Relaxed surfaces of TaHfMg2Sc4As8 (Cmmm)

Miller indices refer to the conventional cell with roughly a = 7.7 Å, b = 10.9 Å, c = 7.7 Å. A slab's termination, or an adsorbate's site, needn't be the most stable one. Unless it was free, the lattice is the bulk crystal's, which may come from another functional.

A (101) slab (32 As, 4 Hf, 8 Mg, 16 Sc and 4 Ta atoms), relaxed in r2SCAN:
64
Lattice="10.8289 0 0 0 10.9447 0 0 0 23.2059" pbc="T T F"
As 10.804 0 7.391
As 2.709 2.823 7.385
As 8.113 2.905 7.408
As 5.475 5.472 7.376
As 10.762 5.472 7.355
As 8.113 8.04 7.408
As 2.709 8.121 7.385
As 5.431 0 7.493
Mg 2.678 0 7.631
Mg 8.14 0 7.644
Sc 10.825 2.76 7.639
Sc 10.825 8.185 7.639
Sc 5.41 2.771 7.665
Sc 5.41 8.174 7.665
Hf 2.707 5.472 7.808
Ta 8.123 5.472 7.89
Ta 5.41 0 10.082
Hf 10.823 0 10.083
Mg 0.016 5.472 10.099
Mg 5.393 5.472 10.113
Sc 2.711 2.701 10.198
Sc 8.114 2.685 10.216
Sc 2.711 8.243 10.198
Sc 8.114 8.26 10.216
As 2.746 0 10.311
As 8.077 0 10.308
As 5.412 2.65 10.283
As 10.826 2.695 10.27
As 8.117 5.472 10.333
As 10.826 8.25 10.27
As 5.412 8.295 10.283
As 2.707 5.472 10.367
As 5.412 0 12.839
As 0.001 0 12.873
As 2.706 2.822 12.923
As 8.121 2.778 12.936
As 0.041 5.472 12.897
As 5.372 5.472 12.895
As 2.706 8.123 12.923
As 8.121 8.167 12.936
Sc 0.004 2.788 12.99
Sc 5.407 2.771 13.007
Sc 0.004 8.157 12.99
Sc 5.407 8.174 13.007
Mg 2.725 0 13.093
Mg 8.102 0 13.107
Ta 2.708 5.472 13.124
Hf 8.124 5.472 13.123
Ta 10.824 0 15.316
Hf 5.411 0 15.398
Sc 2.708 2.701 15.541
Sc 2.708 8.243 15.541
Sc 8.122 2.712 15.567
Mg 5.44 5.472 15.575
Mg 10.807 5.472 15.561
Sc 8.122 8.232 15.567
As 2.687 5.472 15.713
As 2.643 0 15.83
As 0.005 2.567 15.798
As 5.409 2.649 15.821
As 8.143 5.472 15.815
As 5.409 8.296 15.821
As 0.005 8.377 15.798
As 8.185 0 15.851

A (010) slab (16 As, 2 Hf, 4 Mg, 8 Sc and 2 Ta atoms), relaxed in r2SCAN with the first 16 atoms held:
32
Lattice="7.6555 0 0 0 7.6589 0 0 0 23.3013" pbc="T T F"
Mg 0 0 10.329
Ta 3.828 0 10.329
As 1.939 1.881 10.329
As 5.716 1.881 10.329
Hf 0 3.829 10.329
Mg 3.828 3.829 10.329
As 1.939 5.778 10.329
As 5.716 5.778 10.329
As 3.828 0 12.972
As 0 3.829 13.019
Sc 1.914 1.912 13.065
Sc 5.742 1.912 13.065
As 3.828 3.829 13.111
Sc 1.914 5.747 13.065
Sc 5.742 5.747 13.065
As 0 0 13.158
As 0 0 7.333
As 3.828 3.829 7.347
As 0 3.829 7.602
As 3.828 0 7.665
Sc 1.911 1.915 7.703
Sc 5.744 1.915 7.703
Sc 1.911 5.744 7.703
Sc 5.744 5.744 7.703
Ta 0 0 15.611
Mg 3.828 0 15.677
Mg 0 3.829 15.688
Hf 3.828 3.829 15.676
As 1.873 1.87 15.914
As 5.782 1.87 15.914
As 1.873 5.788 15.914
As 5.782 5.788 15.914
